Relaxed structures: R-3 ZnSnF6(01-12) on C2/c Nb2O5(100)

1 cell of ZnSnF6(01-12) on 1 of Nb2O5(100), with [2-1-10] along [010]; the film is strained by +1.1% and −2.6% in the plane and +0.1% along its normal. The learned potential PET-MAD placed the film on the substrate, for up to three pairs of terminations. DFT then relaxed up to 6 Å on each side of the interface, with the rest of the substrate held and the rest of the film rigid, and the same atoms of each slab alone.

The interface (30 F, 12 Nb, 30 O, 5 Sn and 5 Zn atoms), relaxed in r2SCAN+rVV10:
82
Lattice="4.868 0 0 0 5.5447 0 0 0 50.4" pbc="T T F"
O 4.728 2.349 6.829
O 0.142 5.122 6.832
Nb 3.782 0.767 7.63
O 2.331 2.125 7.614
Nb 1.077 3.539 7.629
O 2.537 4.896 7.612
O 4.353 0.87 9.421
O 0.513 3.641 9.422
O 2.152 0.005 10.758
O 2.714 2.777 10.757
Nb 3.685 1.32 11.159
Nb 1.184 4.093 11.159
O 0.352 2.2 11.964
O 4.516 4.972 11.964
O 2.786 1.142 13.056
O 2.082 3.915 13.056
Nb 1.259 2.033 13.872
Nb 3.609 4.805 13.872
O 0.276 0.571 14.254
O 4.592 3.344 14.254
O 1.948 2.5 15.593
O 2.92 5.272 15.593
O 4.592 1.657 16.933
O 0.276 4.429 16.933
Nb 3.609 0.195 17.315
Nb 1.259 2.967 17.315
O 2.082 1.086 18.13
O 2.786 3.858 18.13
O 4.511 0.022 19.217
O 0.341 2.804 19.226
Nb 1.17 0.917 20.031
Nb 3.683 3.697 20.047
O 2.697 2.239 20.435
O 2.153 5.001 20.422
O 0.447 1.321 21.735
O 4.356 4.186 21.783
O 2.138 3.059 23.278
O 2.472 0.172 23.416
Nb 1.069 1.601 23.517
Nb 3.711 4.315 23.549
O 4.482 2.587 24.166
O 0.076 5.345 24.582
F 1.785 1.699 25.473
F 3.193 4.069 26.2
Zn 0.114 5.313 26.613
F 4.12 1.529 26.703
Sn 2.455 2.456 27.153
F 0.852 3.605 27.338
F 1.601 0.765 27.726
F 4.173 5.484 28.786
F 3.192 2.863 28.893
F 0.792 1.915 30.1
F 1.559 4.713 30.138
Sn 4.817 0.196 30.626
Zn 2.374 2.976 30.725
F 3.23 1.233 31.211
F 3.981 4.046 31.217
F 0.697 0.43 32.475
F 1.643 3.21 32.52
F 3.972 2.401 33.781
F 3.227 5.138 33.775
Zn 4.82 0.667 34.34
Sn 2.387 3.441 34.34
F 1.547 1.742 34.902
F 0.796 4.474 34.895
F 4.077 0.906 36.204
F 3.131 3.671 36.16
F 1.538 0.097 37.466
F 0.793 2.833 37.459
Sn 4.821 1.137 38.025
Zn 2.386 3.908 38.025
F 3.242 2.177 38.589
F 3.983 4.985 38.597
F 0.753 1.369 39.808
F 1.703 4.159 39.959
F 3.221 0.54 41.224
F 3.912 3.242 41.212
Zn 4.847 1.57 41.625
Sn 2.372 4.363 41.825
F 1.428 2.671 42.341
F 0.756 5.444 42.282
F 3.116 4.541 43.563

The strained slab of R-3 ZnSnF6(01-12) alone (30 F, 5 Sn and 5 Zn atoms), relaxed in r2SCAN+rVV10:
40
Lattice="4.868 0 0 0 5.5447 0 0 0 32" pbc="T T F"
F 1.658 2.323 6.783
F 3.364 4.186 8.009
F 4.021 1.42 8.076
Sn 2.409 2.502 8.511
Zn 4.791 5.297 8.759
F 1.563 0.787 9.12
F 0.875 3.62 9.127
F 3.086 2.717 10.373
F 4.023 5.504 10.563
F 0.789 1.88 11.759
F 1.527 4.699 11.767
Sn 4.822 0.19 12.348
Zn 2.398 2.958 12.28
F 3.231 1.222 12.88
F 3.983 4.034 12.887
F 0.698 0.419 14.144
F 1.645 3.198 14.189
F 3.229 5.126 15.444
F 3.974 2.39 15.451
Zn 4.822 0.656 16.009
Sn 2.388 3.429 16.009
F 1.549 1.73 16.572
F 0.797 4.463 16.565
F 3.132 3.659 17.829
F 4.079 0.894 17.874
F 1.54 0.086 19.135
F 0.795 2.822 19.129
Sn 4.822 1.125 19.694
Zn 2.388 3.897 19.694
F 3.244 2.165 20.258
F 3.984 4.974 20.266
F 0.755 1.358 21.478
F 1.705 4.147 21.629
F 3.223 0.528 22.893
F 3.914 3.231 22.881
Zn 4.849 1.558 23.295
Sn 2.373 4.352 23.495
F 1.43 2.66 24.01
F 0.757 5.432 23.951
F 3.117 4.529 25.232
